Relaxed structures: amorphous SiO2/HfO2 with an oxide layer of 50% Ga and 50% Ho

Each slab has the added oxide between SiO2 below and HfO2 above. Learned potentials melted, quenched and relaxed it. DFT then relaxed only its middle, for up to 12 steps.

A slab (Ga4Hf24Ho4O108Si24), relaxed in r2SCAN:
164
Lattice="10.5 0 0 0 10.5 0 0 0 29" pbc="T T F"
O 1.267 0.123 5.303
O 0.49 7.967 5.408
O 6.557 0.323 5.498
O 2.345 2.781 5.475
O 9.202 10.196 5.544
O 3.813 0.568 5.615
O 9.549 5.747 5.796
Si 2.338 1.19 5.933
O 5.148 8.707 5.904
Si 0.176 9.542 5.875
O 1.743 5.409 5.96
O 7.135 4.186 6.121
O 4.388 4.452 6.188
Si 0.481 6.482 6.194
O 7.004 6.656 6.217
Si 5.132 10.328 6.16
Si 2.765 4.144 6.33
Si 7.849 10.387 6.428
Si 8.097 5.47 6.497
Si 6.256 7.944 6.836
Si 5.749 4.013 7.012
O 7.51 8.94 7.099
O 1.971 1.234 7.516
O 0.181 9.492 7.49
O 5.652 2.505 7.566
O 7.8 0.941 7.69
O 5.297 0.058 7.786
O 0.517 6.892 7.768
O 2.685 3.723 7.901
O 8.501 5.274 8.072
O 5.387 7.601 8.166
Si 6.307 1.23 8.338
O 5.978 4.854 8.402
Si 2.272 2.344 8.646
Si 0.326 8.301 8.558
Si 7.34 5.191 9.257
O 0.868 2.689 9.379
O 1.703 8.238 9.394
O 9.565 8.373 9.591
O 3.407 1.944 9.704
Si 5.475 7.268 9.744
O 6.354 1.301 9.924
Ho 2.218 6.29 9.881
O 6.939 6.575 9.995
O 4.22 6.37 10.148
O 7.795 4.128 10.37
O 5.426 8.684 10.534
O 8.385 10.419 10.882
Si 0.783 2.928 10.975
Si 9.468 9.191 11.036
O 1.479 4.419 11.203
Si 7.125 0.828 11.285
Si 3.246 1.518 11.271
O 3.522 10.423 11.399
O 9.815 2.936 11.521
O 0.412 9.676 11.472
O 1.699 1.803 11.668
Si 8.323 3.519 11.797
Si 4.862 9.515 11.778
O 1.829 6.719 12.044
O 7.493 2.16 12.111
O 6.047 0.035 12.215
O 4.208 2.419 12.19
O 8.851 8.203 12.199
Si 1.818 5.221 12.664
Ho 1.827 8.854 12.822
O 8.344 4.544 13
O 4.281 8.696 13.019
O 3.294 4.732 13.125
Si 3.77 3.211 13.577
O 0.712 4.801 13.752
Si 8.965 8.369 13.821
O 10.375 9.137 14.149
O 2.551 2.44 14.237
Ga 9.406 5.261 14.296
O 7.784 9.383 14.382
O 5.106 3.29 14.507
O 8.892 6.964 14.581
O 2.433 9.888 14.707
O 1.549 7.337 14.946
Ho 4.498 9.533 15.036
Ga 8.301 0.405 15.139
O 7.005 1.611 15.275
Ho 1.254 3.343 15.604
Ga 1.077 9.044 15.601
Si 5.621 2.296 15.68
O 9.8 0.982 15.869
O 4.548 1.078 15.917
O 9.722 4.372 15.853
Ga 2.807 6.461 15.851
O 4.179 7.707 15.988
O 2.991 4.653 16.05
O 5.6 3.026 17.167
O 0.45 9.23 17.311
O 0.36 2.774 17.589
O 5.522 9.643 17.569
O 0.179 6.264 17.694
O 3.018 9.717 17.709
O 8.367 9.742 17.678
O 3.037 2.614 17.773
O 8.295 2.733 17.775
O 5.353 6.151 17.765
O 8.178 6.243 17.751
O 2.847 6.395 17.801
Hf 9.495 1.093 17.866
Hf 4.135 4.503 17.902
Hf 9.485 4.534 17.887
Hf 4.188 0.863 17.968
Hf 9.471 7.892 18.064
Hf 4.337 7.958 18.068
O 0.482 0.844 19.214
O 5.727 1.059 19.237
Hf 1.617 2.689 19.225
Hf 6.897 2.758 19.224
Hf 6.789 6.141 19.218
Hf 1.63 9.633 19.203
Hf 6.913 9.735 19.155
Hf 1.488 6.213 19.275
O 5.647 4.326 19.398
O 0.426 4.436 19.425
O 0.388 8.001 19.545
O 5.786 7.98 19.484
O 2.948 4.484 19.603
O 2.962 0.909 19.693
O 8.227 0.954 19.656
O 8.198 4.482 19.66
O 2.982 8.009 19.702
O 8.245 8.012 19.671
O 1.823 2.715 21.338
O 7.07 2.72 21.344
O 1.815 6.219 21.342
O 7.067 6.215 21.329
O 1.817 9.709 21.344
O 7.07 9.71 21.337
O 4.348 2.713 21.537
O 9.596 2.717 21.532
O 4.341 6.214 21.53
O 9.594 6.217 21.541
O 4.345 9.712 21.532
O 9.595 9.718 21.545
Hf 3.232 0.963 21.823
Hf 8.483 0.967 21.828
Hf 3.231 4.464 21.821
Hf 8.48 4.467 21.822
Hf 3.227 7.964 21.826
Hf 8.482 7.966 21.822
Hf 0.567 2.716 22.921
Hf 5.816 2.714 22.926
Hf 0.565 6.216 22.929
Hf 5.817 6.213 22.914
Hf 0.568 9.715 22.931
Hf 5.816 9.711 22.919
O 1.861 0.966 23.294
O 7.109 0.963 23.295
O 1.86 4.467 23.294
O 4.669 4.465 23.347
O 7.11 4.471 23.294
O 1.859 7.966 23.304
O 4.669 7.964 23.346
O 7.109 7.96 23.29
O 4.67 0.962 23.35
O 9.921 0.972 23.355
O 9.918 4.464 23.351
O 9.917 7.967 23.356

A slab (Ga4Hf24Ho4O108Si24), relaxed in r2SCAN:
164
Lattice="10.5 0 0 0 10.5 0 0 0 29" pbc="T T F"
O 7.506 3.908 5.149
O 5.923 6.235 5.339
O 10.264 2.8 5.426
Si 8.931 3.667 5.935
Si 6.281 4.722 5.91
O 4.933 3.802 5.982
O 3.517 6.931 5.968
O 5.306 8.948 5.981
O 1.143 0.468 6.056
O 2.437 2.69 6.063
O 9.44 5.187 6.245
Si 5.055 7.336 6.204
O 4.754 1.205 6.274
Si 0.943 2.064 6.342
O 1.452 8.335 6.463
Si 3.985 2.627 6.611
O 1.377 5.684 6.787
Si 4.836 10.209 6.939
Si 2.263 7.018 6.971
Si 1.723 9.815 7.041
O 8.547 2.899 7.318
O 6.855 5.044 7.399
O 3.308 9.922 7.366
Si 10.419 5.594 7.466
O 5.298 7.05 7.791
O 0.447 2.175 7.911
O 3.798 2.827 8.215
O 10.167 6.987 8.243
O 5.816 10.239 8.245
Si 6.586 6.3 8.384
O 7.691 7.498 8.449
Si 9.658 3 8.496
O 1.031 9.946 8.463
O 10.247 4.505 8.648
O 2.628 7.058 8.551
Si 9.069 7.511 9.298
Si 5.817 0.37 9.735
Si 3.721 2.666 9.816
O 9.575 8.945 9.819
O 7.193 1.161 9.869
O 6.531 5.688 9.9
Si 0.617 9.45 9.918
O 9.21 2.588 9.99
O 4.576 1.322 10.08
Si 2.726 7.242 10.112
O 2.23 2.492 10.43
O 4.239 7.732 10.412
O 4.302 3.952 10.646
O 8.858 6.592 10.612
O 1.607 8.326 10.552
O 2.448 5.845 10.839
O 5.827 9.75 10.887
O 0.669 0.151 10.957
Si 8.11 1.883 10.962
Si 7.404 6.168 11.211
Si 5.31 8.345 11.436
Si 3.442 4.877 11.697
O 6.634 7.493 11.765
O 7.241 2.806 11.937
O 8.821 0.797 11.971
Si 2.05 2.446 12.074
Si 10.421 0.684 12.271
O 7.679 5.203 12.446
O 0.508 2.166 12.513
O 2.492 3.923 12.62
O 4.339 5.814 12.642
O 2.957 1.291 12.654
O 4.502 8.637 12.82
Si 7.346 3.807 13.235
O 10.478 10.134 13.5
Ga 3.613 7.217 13.582
O 1.794 6.943 13.737
Ho 4.067 0.053 13.849
O 5.957 3.96 14.045
O 6.306 0.476 14.119
Ga 0.909 8.559 14.155
O 8.517 3.291 14.251
Ho 8.261 9.896 14.469
O 9.793 8.064 14.786
O 2.53 9.208 14.751
O 4.199 6.805 15.297
O 7.339 6.04 15.411
O 3.95 1.779 15.566
Hf 5.58 5.241 15.56
Ho 2.074 5.638 15.572
O 1.54 3.302 15.863
O 4.882 9.84 15.894
Hf 5.88 1.116 15.957
Ga 8.413 2.737 15.966
O 8.104 0.901 16.076
O 10.434 5.525 16.057
O 7.684 8.731 16.13
O 3.829 4.259 16.196
Hf 8.883 6.964 16.206
Si 3.026 2.839 16.379
O 6.686 3.306 16.6
Hf 3.41 8.749 16.618
O 2.012 7.26 17.034
Ga 0.343 4.105 17.149
O 2.36 10.228 17.336
O 9.573 2.831 17.461
O 5.641 5.852 17.713
O 6.063 0.556 17.846
O 8.529 5.485 17.916
O 2.789 2.388 17.96
O 9.441 8.028 17.979
Ho 7.901 9.732 18.046
O 1.826 4.902 18.067
Hf 6.81 4.322 18.421
O 4.009 8.096 18.576
O 4.997 3.363 19.126
Hf 2.025 6.928 19.056
Hf 2.08 0.008 19.194
O 7.107 8.102 19.201
Hf 2.686 3.748 19.418
Hf 8.92 6.787 19.398
Hf 5.473 7.026 19.357
Hf 5.75 1.519 19.54
O 7.604 2.858 19.475
O 1.465 8.727 19.464
Hf 9.573 2.278 19.604
O 0.195 0.627 19.763
O 0.668 3.341 19.751
O 3.621 5.664 19.893
O 0.292 6.135 19.888
O 7.457 0.413 19.999
O 3.926 0.551 19.958
O 7.149 5.666 20.005
O 2.111 1.794 21.603
O 5.612 1.798 21.603
O 9.112 1.793 21.604
O 2.11 7.041 21.587
O 5.608 7.045 21.586
O 9.114 7.042 21.59
O 2.111 4.512 21.787
O 5.613 4.517 21.79
O 9.115 4.512 21.785
O 2.11 9.767 21.794
O 5.612 9.77 21.797
O 9.11 9.766 21.794
Hf 0.361 0.381 22.085
Hf 3.861 0.381 22.085
Hf 7.362 0.382 22.087
Hf 0.363 5.629 22.069
Hf 3.861 5.628 22.068
Hf 7.365 5.628 22.066
Hf 2.112 3.044 23.185
Hf 5.613 3.046 23.184
Hf 9.114 3.046 23.184
Hf 2.11 8.287 23.176
Hf 5.611 8.288 23.176
Hf 9.111 8.29 23.177
O 0.364 6.992 23.545
O 3.86 6.991 23.544
O 7.359 6.994 23.54
O 0.365 1.747 23.561
O 3.862 1.746 23.56
O 7.362 1.749 23.562
O 0.361 4.191 23.603
O 3.861 4.189 23.601
O 7.365 4.191 23.599
O 0.359 9.434 23.607
O 3.859 9.432 23.605
O 7.362 9.434 23.609

A slab (Ga4Hf24Ho4O108Si24), relaxed in r2SCAN:
164
Lattice="10.5 0 0 0 10.5 0 0 0 29" pbc="T T F"
O 0.204 5.249 5.22
O 2.096 7.242 5.353
O 9.776 2.42 5.474
O 7.091 1.838 5.62
O 10 7.893 5.575
O 7.37 8.236 5.558
O 4.869 7.239 5.689
O 8.949 10.359 5.684
Si 0.604 6.722 5.84
Si 8.625 1.405 6.106
Si 10.411 3.842 6.057
O 4.255 3.054 6.225
Si 3.409 7.758 6.198
Si 8.78 8.806 6.157
O 3.461 9.398 6.222
Si 6.324 7.329 6.411
Si 5.748 2.313 6.508
O 1.421 3.504 6.639
O 7.015 5.874 6.6
O 5.224 0.851 7.029
O 9.135 4.276 6.969
Si 2.862 2.906 7.146
O 2.651 1.291 7.216
Si 3.783 0.12 7.253
O 6.499 3.457 7.38
Si 7.624 4.631 7.424
O 0.657 6.54 7.458
O 8.755 1.414 7.75
O 3.221 7.095 7.676
O 8.639 8.682 7.805
O 6.136 8.044 7.874
Si 1.826 6.92 8.499
O 3.176 3.6 8.605
O 3.758 9.966 8.714
Si 7.291 8.768 8.764
O 7.843 4.937 8.987
O 7.026 10.352 9.012
Si 7.848 1.26 9.153
O 1.773 8.268 9.391
O 0.663 3.155 9.503
O 1.877 5.633 9.51
O 6.663 2.203 9.746
Si 2.039 4.016 9.709
Si 3.111 9.058 9.897
O 9.156 1.29 10.13
O 7.269 8.097 10.214
Si 8.347 5.117 10.541
Si 10.065 2.55 10.579
O 4.237 8.11 10.575
O 9.069 3.751 10.926
O 2.628 10.103 11.034
O 2.717 3.634 11.112
O 9.347 6.282 11.117
Ga 5.846 8.757 11.118
Ho 5.074 2.111 11.161
O 5.803 0.113 11.634
O 7.073 5.166 11.565
O 0.26 2.153 11.931
O 4.903 4.045 12.319
O 1.279 6.377 12.285
Si 10.238 6.748 12.423
Ho 2.984 5.213 12.619
O 10.022 8.353 12.609
Si 2.631 10.224 12.641
Si 6.45 4.21 12.684
O 6.782 2.573 12.814
O 8.77 0.117 12.936
O 3.176 1.257 12.896
O 6.331 8.492 12.916
Ga 6.998 10.297 13.014
Ga 1.542 2.08 13.085
O 1.057 10.404 13.108
Si 10.058 9.753 13.372
O 3.356 9.099 13.481
O 1.85 3.775 13.914
O 9.701 6.164 13.893
O 4.432 6.282 13.913
Ga 4.778 8.08 13.854
O 6.842 4.564 14.245
O 6.559 0.524 14.701
O 0.387 1.943 14.86
Hf 6.799 2.513 14.912
O 9.987 9.736 15.022
Si 1.035 3.388 15.276
Si 10.133 6.014 15.446
O 5.554 8.105 15.524
Ho 5.804 5.959 15.615
O 10.381 4.401 15.727
O 1.109 6.637 15.847
O 5.231 3.05 15.972
Hf 9.84 0.747 16.212
O 8.332 2.308 16.24
O 2.138 3.022 16.384
O 8.923 6.48 16.441
Ho 6.147 9.88 16.527
O 4.009 5.527 16.787
O 4.086 10.415 16.916
Hf 3.764 3.564 17.206
Hf 2.405 6.637 17.34
O 8.389 10.167 17.362
O 6.81 4.849 17.517
O 0.749 0.779 17.633
O 6.779 8.031 17.909
O 1.482 8.413 17.943
O 6.48 1.338 17.989
O 1.779 5 18.14
Hf 7.67 3.125 18.199
Hf 7.986 6.354 18.25
Hf 3.056 9.724 18.329
O 3.951 7.857 18.477
O 9.131 4.4 18.776
Si 8.321 0.042 18.939
O 3.96 2.568 18.897
O 8.95 1.591 19.051
O 9.697 6.811 19.246
Hf 5.673 8.247 19.547
Hf 0.421 1.242 19.555
Hf 5.385 1.467 19.628
Hf 0.414 4.943 19.587
Hf 0.422 8.284 19.648
O 9.625 9.867 19.672
O 4.516 10.082 19.679
O 7.06 10.08 19.907
O 6.786 2.95 20.01
O 1.143 3.054 19.984
O 6.878 6.69 20.049
O 1.697 10.155 20.013
O 1.583 6.641 20.127
O 0.413 1.337 21.721
O 5.662 1.335 21.722
O 0.412 4.835 21.718
O 5.662 4.836 21.723
O 0.411 8.341 21.72
O 5.662 8.335 21.72
O 2.941 1.34 21.915
O 8.191 1.333 21.92
O 2.94 4.839 21.917
O 8.188 4.832 21.917
O 2.939 8.341 21.912
O 8.19 8.337 21.918
Hf 1.826 3.089 22.203
Hf 7.075 3.083 22.207
Hf 1.826 6.59 22.2
Hf 7.076 6.584 22.205
Hf 1.823 10.09 22.201
Hf 7.075 10.085 22.206
Hf 4.409 1.337 23.307
Hf 9.663 1.335 23.308
Hf 4.412 4.838 23.308
Hf 9.663 4.834 23.304
Hf 4.41 8.338 23.303
Hf 9.662 8.337 23.306
O 0.457 3.088 23.677
O 3.264 3.089 23.732
O 5.706 3.085 23.68
O 8.516 3.086 23.734
O 0.458 6.589 23.674
O 3.266 6.59 23.727
O 5.708 6.589 23.68
O 8.518 6.584 23.729
O 0.454 10.09 23.676
O 3.259 10.089 23.731
O 5.7 10.085 23.674
O 8.511 10.086 23.739

A slab (Ga4Hf24Ho4O108Si24), relaxed in r2SCAN:
164
Lattice="10.5 0 0 0 10.5 0 0 0 29" pbc="T T F"
O 7.592 0.254 5.367
O 5.003 0.852 5.358
O 8.409 8.034 5.372
O 2.281 0.068 5.644
O 10.147 10.115 5.593
O 7.334 5.437 5.745
O 4.732 4.597 5.807
O 6.743 2.852 5.913
Si 8.635 9.6 5.895
Si 6.46 1.243 6.027
O 3.147 2.494 6.111
O 2.041 4.934 6.081
Si 3.574 0.929 6.156
O 9.927 5.965 6.178
Si 8.407 6.592 6.203
Si 6.264 4.363 6.362
Si 3.355 4.049 6.496
Si 0.918 10.482 6.542
Si 0.693 5.272 6.949
O 0.814 1.424 7.264
O 8.428 9.501 7.504
O 3.861 0.274 7.631
O 6.341 0.931 7.62
O 0.218 3.897 7.613
O 7.872 6.981 7.695
O 0.94 9.397 7.746
O 5.873 8.886 7.811
O 6.105 4.55 7.994
O 3.555 4.084 8.121
O 1.153 6.205 8.176
Si 7.405 8.448 8.2
Si 5.293 10.36 8.272
Si 0.314 2.493 8.354
O 9.287 2.164 8.748
Si 4.897 4.13 9.035
Si 0.606 9.306 9.294
O 10.152 0.046 9.657
O 1.304 2.481 9.675
O 5.248 2.713 9.686
Si 0.467 6.357 9.666
O 10.381 7.888 9.656
O 7.594 8.609 9.804
O 5.099 10.41 9.854
O 7.441 1.187 9.984
O 9.888 5.112 10.01
Si 9.037 1.118 10.094
O 2.009 9.551 10.084
O 4.817 5.255 10.183
Si 6.501 2.327 10.618
O 7.471 3.634 10.789
O 1.584 6.405 10.825
Si 8.992 4.174 11.044
O 9.742 2.55 11.175
Si 0.961 2.328 11.255
Si 7.765 9.061 11.359
Si 5.235 0.049 11.459
Si 2.222 10.017 11.623
O 8.776 10.327 11.624
Si 4.842 5.742 11.735
O 1.273 0.839 11.848
O 3.89 7.08 11.831
O 5.797 1.546 11.867
O 6.282 9.424 11.951
O 3.736 10.38 12.04
Si 2.288 7.138 12.1
O 1.474 3.445 12.22
O 6.352 6.107 12.167
O 8.329 7.805 12.232
O 8.838 5.139 12.321
O 1.788 8.665 12.434
O 4.244 4.58 12.673
Si 7.821 6.351 12.819
Ga 2.567 4.425 13.304
O 1.923 6.224 13.378
O 9.227 2.069 13.823
Ho 9.302 0.01 14.033
O 7.901 6.374 14.397
O 7.206 0.081 14.784
O 0.995 0.24 14.792
O 1.991 4.073 14.975
Ho 0.451 2.471 15.175
Ho 7.743 2.523 15.487
Ho 1.542 6.252 15.611
O 9.387 3.955 15.823
O 0.108 8.009 15.777
O 6.072 4.386 15.927
Ga 6.847 6.056 15.852
O 5.906 7.68 15.858
O 2.852 8.005 15.908
Ga 6.731 9.324 15.945
Ga 1.497 9.396 15.912
O 9.308 0.993 16.046
O 5.692 2.281 17.34
O 2.963 5.762 17.297
O 8.043 9.23 17.345
O 5.384 9.688 17.294
O 0.278 5.985 17.449
O 8.113 6.148 17.368
Hf 4.29 7.779 17.397
O 2.732 10.04 17.373
O 0.414 2.593 17.493
O 3.191 2.583 17.525
Hf 4.63 4.196 17.499
O 8.287 2.603 17.716
O 5.368 6.102 17.709
Hf 9.697 7.812 17.669
O 0.18 9.676 17.651
Hf 9.596 4.313 17.805
Hf 4.322 0.858 17.906
Hf 9.7 0.947 17.959
Hf 1.821 5.993 19.011
Hf 6.905 2.464 19.117
Hf 1.837 2.661 19.06
O 5.878 4.205 19.119
Hf 6.925 6.118 19.099
O 0.653 7.776 19.144
Hf 6.954 9.485 19.096
Hf 1.691 9.604 19.096
O 3.171 7.874 19.216
O 5.846 7.895 19.227
O 5.814 0.728 19.346
O 0.64 4.324 19.276
O 0.703 0.918 19.392
O 8.369 0.723 19.498
O 3.196 4.348 19.497
O 8.391 4.461 19.5
O 8.423 7.803 19.49
O 3.198 0.827 19.558
O 2.05 2.578 21.16
O 7.298 2.581 21.171
O 2.047 6.082 21.164
O 7.294 6.084 21.177
O 2.045 9.573 21.16
O 7.293 9.577 21.173
O 4.578 2.577 21.361
O 9.825 2.579 21.365
O 4.577 6.077 21.358
O 9.823 6.079 21.365
O 4.574 9.575 21.366
O 9.821 9.575 21.369
Hf 3.465 0.826 21.643
Hf 3.463 4.327 21.643
Hf 3.46 7.825 21.646
Hf 8.713 0.827 21.655
Hf 8.711 4.328 21.658
Hf 8.707 7.827 21.659
Hf 0.803 2.575 22.748
Hf 6.048 2.576 22.755
Hf 0.798 6.076 22.751
Hf 6.042 6.076 22.758
Hf 0.801 9.573 22.75
Hf 6.046 9.575 22.758
O 2.096 0.824 23.114
O 7.343 0.829 23.126
O 2.096 4.322 23.117
O 7.343 4.324 23.132
O 2.096 7.829 23.124
O 7.343 7.831 23.138
O 4.901 0.828 23.177
O 10.156 0.827 23.177
O 4.9 4.329 23.175
O 10.155 4.329 23.179
O 4.899 7.823 23.177
O 10.154 7.824 23.182

A slab (Ga4Hf24Ho4O108Si24), relaxed in r2SCAN:
164
Lattice="10.5 0 0 0 10.5 0 0 0 29" pbc="T T F"
O 1.678 7.81 5.31
O 2.26 10.498 5.543
O 1.025 2.388 5.753
O 1.518 5.007 5.808
O 9.948 6.637 5.775
O 4.038 8.484 5.962
O 7.526 5.428 6.081
Si 1.042 6.544 6.092
Si 2.509 8.99 6.068
Si 2.102 1.363 6.418
O 3.497 2.172 6.408
O 5.216 6.1 6.443
O 5.747 3.474 6.483
Si 0.705 3.779 6.527
O 9.637 4.157 6.501
O 5.687 0.768 6.568
Si 9.001 5.64 6.63
Si 6.244 4.941 6.929
Si 4.978 2.168 7.022
Si 4.938 7.596 6.971
O 6.199 8.6 7.243
O 2.074 9.091 7.621
O 1.365 6.654 7.691
Si 6.011 10.142 7.709
O 1.629 1.094 7.966
O 0.963 3.523 8.13
O 8.922 6.267 8.121
O 4.189 7.248 8.339
O 7.383 0.137 8.377
O 9.574 1.588 8.426
O 6.573 4.87 8.536
Si 1.471 7.997 8.616
O 4.911 2.234 8.665
O 4.709 10.22 8.735
Si 0.591 2.062 8.77
O 10.448 8.305 9.043
Si 8.236 1.189 9.245
O 7.436 2.558 9.407
Si 9.417 7.094 9.402
Si 4.62 1.013 9.694
Si 6.886 3.985 9.865
Si 3.77 7.199 9.906
O 2.269 7.793 9.97
O 8.116 7.656 10.235
O 0.888 2.205 10.343
O 3.779 5.646 10.291
O 3.207 1.078 10.409
O 10.195 6.025 10.37
O 8.759 0.598 10.691
O 5.773 0.899 10.819
O 5.572 3.831 10.785
O 8.044 4.618 10.8
O 4.504 8.127 11.009
Si 2.224 2.039 11.248
Si 4.24 4.54 11.366
Si 9.319 5.298 11.525
O 3.002 3.454 11.574
Si 7.892 7.691 11.859
Si 8.649 0.194 12.259
Si 5.806 0.852 12.436
O 6.404 7.38 12.421
O 8.348 9.117 12.398
O 10.155 4.354 12.502
O 8.78 6.502 12.483
Si 5.011 8.228 12.546
O 1.848 1.276 12.589
O 4.466 5.142 12.816
O 7.365 0.997 12.867
O 5.256 9.826 12.871
O 9.963 0.33 13.235
O 4.746 1.77 13.186
O 4.204 7.663 13.815
Ga 0.863 1.624 14.117
Si 10.387 4.501 14.134
Ho 3.534 3.738 14.257
Ho 3.617 0.289 14.421
O 1.403 5.038 14.365
O 2.03 9.337 14.394
Ga 0.235 9.582 14.506
O 10.143 2.91 14.583
Ho 5.719 5.994 14.711
O 5.714 3.753 14.801
O 10.463 7.843 14.828
O 2.44 2.019 14.938
O 9.284 5.298 14.953
Ho 2.24 7.09 15.033
O 7.217 7.468 15.089
O 3.769 5.521 15.571
O 0.115 0.546 15.763
Hf 8.908 7.092 15.826
O 7.608 1.481 16.04
Ga 5.968 2.374 15.951
O 4.849 0.833 16.091
Ga 9.329 2.084 16.166
O 2.007 6.605 17.218
O 9.023 8.749 17.221
O 9.9 3.433 17.332
O 5.667 6.342 17.303
O 5.257 3.463 17.359
O 5.812 9.111 17.542
O 2.44 9.262 17.505
O 2.45 1.21 17.619
O 2.283 4.019 17.629
Hf 4.044 5.221 17.631
O 9.394 6.205 17.568
Hf 7.55 10.193 17.667
Hf 0.799 0.103 17.887
Hf 0.608 5.212 17.945
Hf 4.23 0.086 18.01
O 9.247 0.947 17.975
O 6.259 1.026 18.404
Hf 5.755 7.614 18.937
Hf 2.28 7.881 19.02
Hf 2.422 2.633 19.107
O 3.905 6.647 19.13
Hf 9.213 7.696 19.104
Hf 9.483 2.619 19.166
Hf 5.766 2.771 19.181
O 0.725 1.465 19.394
O 0.609 6.665 19.384
O 7.506 6.807 19.38
O 0.56 9.236 19.398
O 4.087 1.494 19.453
O 7.655 3.489 19.488
O 4.079 9.182 19.539
O 7.792 9.398 19.482
O 0.528 3.993 19.591
O 4.109 4.052 19.557
O 2.346 2.832 21.227
O 5.849 2.832 21.229
O 9.349 2.834 21.23
O 2.348 8.082 21.216
O 5.846 8.085 21.217
O 9.349 8.088 21.215
O 2.347 0.108 21.411
O 5.848 0.109 21.414
O 9.348 0.113 21.412
O 2.348 5.356 21.422
O 5.849 5.357 21.42
O 9.349 5.359 21.41
Hf 0.597 4.242 21.711
Hf 4.098 4.242 21.712
Hf 7.599 4.241 21.712
Hf 0.597 9.494 21.698
Hf 4.096 9.492 21.697
Hf 7.598 9.495 21.697
Hf 2.348 1.575 22.807
Hf 5.848 1.574 22.809
Hf 9.348 1.575 22.81
Hf 2.348 6.831 22.803
Hf 5.849 6.831 22.803
Hf 9.349 6.829 22.797
O 0.598 0.425 23.229
O 4.096 0.426 23.227
O 7.598 0.426 23.231
O 0.599 2.868 23.183
O 4.097 2.868 23.181
O 7.597 2.868 23.185
O 0.593 5.681 23.233
O 4.098 5.681 23.235
O 7.602 5.682 23.233
O 0.597 8.12 23.169
O 4.096 8.121 23.17
O 7.594 8.121 23.166

A slab (Ga4Hf24Ho4O108Si24), relaxed in r2SCAN:
164
Lattice="10.5 0 0 0 10.5 0 0 0 29" pbc="T T F"
O 0.426 2.668 5.202
O 3.056 2.138 5.324
O 5.72 2.302 5.267
O 8.345 2.953 5.354
O 6.562 4.777 5.832
Si 6.883 3.196 5.962
Si 4.426 1.811 6.115
Si 9.728 3.36 6.062
Si 1.737 2.535 6.157
O 10.031 4.957 6.187
O 4.343 6.039 6.157
O 3.531 8.483 6.235
O 1.696 6.511 6.335
O 4.562 0.267 6.491
Si 3.181 6.99 6.737
O 1.871 3.975 6.926
Si 5.746 5.693 6.881
Si 0.891 5.282 7.027
O 1.403 1.349 7.234
O 6.633 6.939 7.369
Si 4.098 9.515 7.358
O 4.299 2.592 7.538
O 6.863 2.815 7.557
O 9.836 2.84 7.616
O 9.449 0.381 8.091
Si 0.095 1.511 8.189
O 5.412 4.876 8.242
O 5.341 8.984 8.247
Si 5.512 3.273 8.357
O 3.284 7.019 8.371
O 7.892 8.933 8.419
O 2.936 9.624 8.509
O 0.522 5.616 8.566
Si 6.588 8.017 8.573
Si 8.478 10.215 9.176
O 7.42 0.898 9.506
Si 2.958 8.241 9.451
O 0.521 1.567 9.748
O 5.41 2.59 9.81
O 6.492 7.363 10.044
Si 0.393 5.411 10.155
O 1.57 8.45 10.273
Si 6.821 2.005 10.478
O 10.479 3.915 10.508
O 4.059 7.953 10.622
O 9.032 9.702 10.6
O 9.663 6.3 10.759
O 7.628 3.289 10.964
O 1.767 5.803 10.958
Si 0.611 2.542 11.075
Si 5.519 7.765 11.296
O 2.116 2.767 11.54
O 6.173 1.293 11.749
Ho 3.854 1.669 11.66
O 2.811 10.328 11.681
Si 1.788 9.127 11.775
O 5.985 9.205 11.867
Si 9.31 9.394 12.148
O 10.205 2.004 12.295
Si 9.368 6.352 12.353
O 0.364 9.625 12.409
O 4.955 3.681 12.512
Ga 6.894 3.879 12.541
Si 1.87 6.277 12.52
O 5.667 6.744 12.535
O 8.858 7.897 12.619
O 2.184 7.849 12.717
O 8.073 5.433 12.853
O 0.31 6.018 13.093
O 8.422 10.441 13.103
O 3.128 5.543 13.238
Hf 6.29 10.478 13.24
O 4.518 0.862 13.62
Ga 9.136 1.65 13.634
O 7.504 2.637 13.8
Si 4.308 4.538 13.756
Ga 6.775 6.431 13.975
O 5.823 4.864 14.482
O 6.259 8.97 14.703
O 3.446 3.756 14.911
O 7.992 6.873 15.25
Ga 4.062 0.722 15.354
O 9.202 1.724 15.454
O 3.716 9.405 15.571
Hf 7.675 3.23 15.822
O 9.209 4.303 15.826
Si 5.029 8.543 15.785
O 5.051 6.966 15.94
O 5.727 1.193 16.03
O 9.307 9.706 16.013
Hf 7.83 8.544 16.241
O 2.808 1.54 16.373
Hf 2.513 3.612 16.617
O 5.915 9.055 17.111
Hf 9.481 0.806 17.27
O 2.962 5.646 17.336
O 0.714 2.045 17.521
O 7.701 1.975 17.459
O 7.176 4.543 17.486
Ho 9.266 5.57 17.497
O 4.207 3.549 17.652
Ho 5.285 5.687 17.715
O 0.917 4.508 17.812
Hf 6.064 0.557 17.866
O 8.161 7.421 17.938
O 0.576 9.933 17.982
Hf 2.174 0.642 18.135
O 7.857 10.091 18.138
O 4.05 10.373 18.213
O 0.452 6.778 18.51
Si 1.907 5.881 18.581
O 5.602 7.336 19.184
O 2.627 7.353 19.21
O 9.461 1.871 19.345
Ho 7.583 3.22 19.331
O 5.743 1.881 19.385
Hf 0.443 3.159 19.377
Hf 0.666 8.559 19.437
Hf 7.459 8.558 19.441
O 2.372 2.128 19.488
Hf 4.151 8.695 19.471
Hf 4.237 3.091 19.576
O 9.379 4.557 19.701
O 5.64 4.534 19.891
O 2.247 4.816 19.877
O 2.268 9.813 19.941
O 5.886 9.796 19.945
O 9.336 9.17 19.996
O 0.559 3.374 21.584
O 4.062 3.374 21.581
O 7.569 3.372 21.585
O 0.559 8.625 21.574
O 4.061 8.626 21.575
O 7.564 8.621 21.576
O 7.562 0.649 21.766
O 0.559 0.652 21.768
O 4.063 0.652 21.77
O 0.557 5.899 21.776
O 4.059 5.899 21.778
O 7.562 5.898 21.777
Hf 2.307 4.785 22.067
Hf 5.81 4.787 22.068
Hf 9.309 4.781 22.071
Hf 2.309 10.038 22.055
Hf 5.811 10.035 22.058
Hf 9.31 10.032 22.054
Hf 0.559 2.117 23.164
Hf 4.062 2.121 23.163
Hf 7.563 2.114 23.164
Hf 0.558 7.373 23.16
Hf 4.058 7.374 23.161
Hf 7.56 7.371 23.163
O 2.312 3.412 23.538
O 5.809 3.413 23.538
O 9.311 3.409 23.546
O 2.307 8.665 23.527
O 5.806 8.667 23.533
O 9.31 8.664 23.532
O 2.31 0.971 23.583
O 5.814 0.97 23.586
O 9.309 0.966 23.584
O 2.307 6.224 23.591
O 5.809 6.226 23.59
O 9.307 6.222 23.594
